Relaxed surfaces of Hf3Ca2O8 (P-1)

Miller indices refer to the conventional cell with roughly a = 6.3 Å, b = 7.5 Å, c = 8.1 Å, alpha = 76.1°, beta = 73.7°, gamma = 72.2°. A slab's termination, or an adsorbate's site, needn't be the most stable one. Unless it was free, the lattice is the bulk crystal's, which may come from another functional.

A (201) slab with H2O added as an adsorbate (Ca12H2Hf18O49), relaxed in RPBE with the first 45 atoms held:
81
Lattice="7.681 0 0 2.0725 15.7193 0 0 0 22.9929" pbc="T T F"
O 3.25 4.085 5.991
O 8.119 10.542 6.182
O 2.403 7.454 6.437
O 3.858 10.402 6.491
O 5.215 0.957 6.749
O 5.675 7.942 6.802
Ca 6.157 11.674 6.832
O 5.802 14.048 6.768
O 2.281 1.073 6.96
O 2.014 15.199 7.046
Hf 2.299 5.472 7.109
Hf 2.027 11.276 7.117
Ca 7.452 1.888 7.202
Ca 7.984 8.446 7.188
Hf 3.868 2.517 7.253
Ca 5.912 5.711 7.438
Hf 3.894 8.547 7.369
Hf 7.687 14.806 7.419
Hf 4.024 14.886 7.395
O 5.685 3.474 7.601
O 8.227 12.78 7.736
O 8.167 5.999 8.064
O 3.378 12.767 8.122
O 3.774 6.11 8.225
O 2.286 3.705 8.3
O 2.019 9.781 8.343
O 5.795 11.479 9.141
O 3.961 1.905 9.403
O 7.878 2.063 9.423
O 4.311 14.974 9.385
O 7.531 15.118 9.405
O 4.392 8.457 9.485
O 7.332 8.37 9.629
Ca 5.949 3.389 9.936
O 5.898 5.752 9.883
Hf 4.192 12.608 9.984
Ca 7.762 12.736 10.019
Hf 1.9 3.071 10.151
Hf 3.972 6.413 10.246
Hf 7.813 6.413 10.246
Hf 6.044 9.755 10.341
Ca 0.182 0.09 10.474
Hf 3.752 0.219 10.509
O 2.046 7.074 10.61
Ca 1.995 9.437 10.557
O 0.609 4.453 10.86
O 3.56 4.364 10.998
O 7.744 10.765 11.072
O 3.995 10.924 11.092
O 2.488 13.426 11.089
O 5.705 13.572 11.108
O 2.151 1.346 11.353
O 5.925 3.045 12.152
O 5.663 9.123 12.206
O 4.166 6.71 12.276
O 4.573 0.058 12.367
O 7.443 6.817 12.428
O 7.403 0.049 12.755
O 2.281 9.371 12.859
Hf 4.051 4.269 13.11
Ca 2.012 7.121 13.139
Hf 2.334 13.748 13.073
Hf 5.999 13.664 13.098
Hf 4.072 10.33 13.217
Ca 7.641 4.374 13.296
Ca 8.183 10.935 13.296
Hf 5.92 1.548 13.378
Hf 5.648 7.341 13.376
O 8.01 13.349 13.45
O 5.67 11.76 13.533
Ca 1.796 1.164 13.662
O 2.259 4.824 13.663
O 2.738 11.877 13.743
O 4.22 14.503 13.725
O 4.093 2.415 14.004
O 5.53 5.376 14.07
O 7.505 2.282 14.318
O 4.673 8.739 14.527
H 3.304 8.137 15.353
O 2.411 7.698 15.541
H 2.604 6.98 16.164

A (201) slab with H2O added as an adsorbate (Ca12H2Hf18O49), relaxed in RPBE with the first 45 atoms held:
81
Lattice="7.681 0 0 2.0725 15.7193 0 0 0 22.9929" pbc="T T F"
O 3.25 4.085 5.991
O 8.119 10.542 6.182
O 2.403 7.454 6.437
O 3.858 10.402 6.491
O 5.215 0.957 6.749
O 5.675 7.942 6.802
Ca 6.157 11.674 6.832
O 5.802 14.048 6.768
O 2.281 1.073 6.96
O 2.014 15.199 7.046
Hf 2.299 5.472 7.109
Hf 2.027 11.276 7.117
Ca 7.452 1.888 7.202
Ca 7.984 8.446 7.188
Hf 3.868 2.517 7.253
Ca 5.912 5.711 7.438
Hf 3.894 8.547 7.369
Hf 7.687 14.806 7.419
Hf 4.024 14.886 7.395
O 5.685 3.474 7.601
O 8.227 12.78 7.736
O 8.167 5.999 8.064
O 3.378 12.767 8.122
O 3.774 6.11 8.225
O 2.286 3.705 8.3
O 2.019 9.781 8.343
O 5.795 11.479 9.141
O 3.961 1.905 9.403
O 7.878 2.063 9.423
O 4.311 14.974 9.385
O 7.531 15.118 9.405
O 4.392 8.457 9.485
O 7.332 8.37 9.629
Ca 5.949 3.389 9.936
O 5.898 5.752 9.883
Hf 4.192 12.608 9.984
Ca 7.762 12.736 10.019
Hf 1.9 3.071 10.151
Hf 3.972 6.413 10.246
Hf 7.813 6.413 10.246
Hf 6.044 9.755 10.341
Ca 0.182 0.09 10.474
Hf 3.752 0.219 10.509
O 2.046 7.074 10.61
Ca 1.995 9.437 10.557
O 0.625 4.443 10.86
O 3.553 4.37 11.014
O 7.718 10.755 11.085
O 3.958 10.936 11.086
O 2.469 13.416 11.09
O 5.702 13.569 11.111
O 2.141 1.333 11.346
O 5.956 3.085 12.149
O 5.623 9.152 12.247
O 4.255 6.705 12.292
O 7.449 6.748 12.293
O 4.541 0.077 12.387
O 7.37 0.045 12.747
O 2.272 9.388 12.809
Hf 4.079 4.393 13.105
Ca 2.004 7.186 13.136
Hf 3.983 10.433 13.142
Hf 5.975 13.679 13.106
Hf 2.268 13.753 13.072
Ca 7.688 4.374 13.294
Ca 8.015 10.733 13.349
Hf 5.9 1.596 13.373
Hf 5.879 7.361 13.402
O 7.963 13.35 13.485
Ca 1.79 1.15 13.642
O 5.61 11.776 13.552
O 2.299 4.95 13.707
O 4.177 14.497 13.723
O 2.693 11.882 13.771
O 4.105 2.504 13.988
O 5.632 5.432 14.09
O 7.515 2.285 14.307
O 7.504 8.319 14.562
O 4.482 8.76 14.579
H 7.392 8.423 15.518
H 4.395 8.82 15.541

A (201) slab with H2O added as an adsorbate (Ca12H2Hf18O49), relaxed in RPBE with the first 45 atoms held:
81
Lattice="7.681 0 0 2.0725 15.7193 0 0 0 22.9929" pbc="T T F"
O 3.25 4.085 5.991
O 8.119 10.542 6.182
O 2.403 7.454 6.437
O 3.858 10.402 6.491
O 5.215 0.957 6.749
O 5.675 7.942 6.802
Ca 6.157 11.674 6.832
O 5.802 14.048 6.768
O 2.281 1.073 6.96
O 2.014 15.199 7.046
Hf 2.299 5.472 7.109
Hf 2.027 11.276 7.117
Ca 7.452 1.888 7.202
Ca 7.984 8.446 7.188
Hf 3.868 2.517 7.253
Ca 5.912 5.711 7.438
Hf 3.894 8.547 7.369
Hf 7.687 14.806 7.419
Hf 4.024 14.886 7.395
O 5.685 3.474 7.601
O 8.227 12.78 7.736
O 8.167 5.999 8.064
O 3.378 12.767 8.122
O 3.774 6.11 8.225
O 2.286 3.705 8.3
O 2.019 9.781 8.343
O 5.795 11.479 9.141
O 3.961 1.905 9.403
O 7.878 2.063 9.423
O 4.311 14.974 9.385
O 7.531 15.118 9.405
O 4.392 8.457 9.485
O 7.332 8.37 9.629
Ca 5.949 3.389 9.936
O 5.898 5.752 9.883
Hf 4.192 12.608 9.984
Ca 7.762 12.736 10.019
Hf 1.9 3.071 10.151
Hf 3.972 6.413 10.246
Hf 7.813 6.413 10.246
Hf 6.044 9.755 10.341
Ca 0.182 0.09 10.474
Hf 3.752 0.219 10.509
O 2.046 7.074 10.61
Ca 1.995 9.437 10.557
O 0.619 4.421 10.89
O 3.528 4.355 11.032
O 7.716 10.765 11.087
O 3.988 10.933 11.078
O 2.465 13.426 11.094
O 5.706 13.588 11.12
O 2.132 1.337 11.343
O 5.876 3.169 12.178
O 5.64 9.119 12.203
O 4.21 6.586 12.327
O 7.442 6.739 12.285
O 4.558 0.146 12.377
O 7.375 0.066 12.777
O 2.238 9.409 12.783
Hf 4.262 4.374 13.035
Hf 5.967 13.628 13.115
Hf 2.281 13.704 13.084
Ca 7.62 4.453 13.21
Ca 1.955 7.302 13.201
Hf 4.026 10.312 13.226
Ca 8.066 10.76 13.35
Hf 5.905 1.602 13.386
Hf 5.769 7.462 13.481
O 7.962 13.359 13.479
Ca 1.736 1.097 13.606
O 5.628 11.745 13.552
O 4.182 14.485 13.72
O 2.693 11.862 13.775
O 2.309 4.911 13.93
O 4.157 2.558 14.051
O 5.661 5.394 14.085
O 7.53 2.348 14.253
O 4.465 8.707 14.449
O 7.535 8.251 14.557
H 2.328 4.603 14.852
H 7.388 8.455 15.494
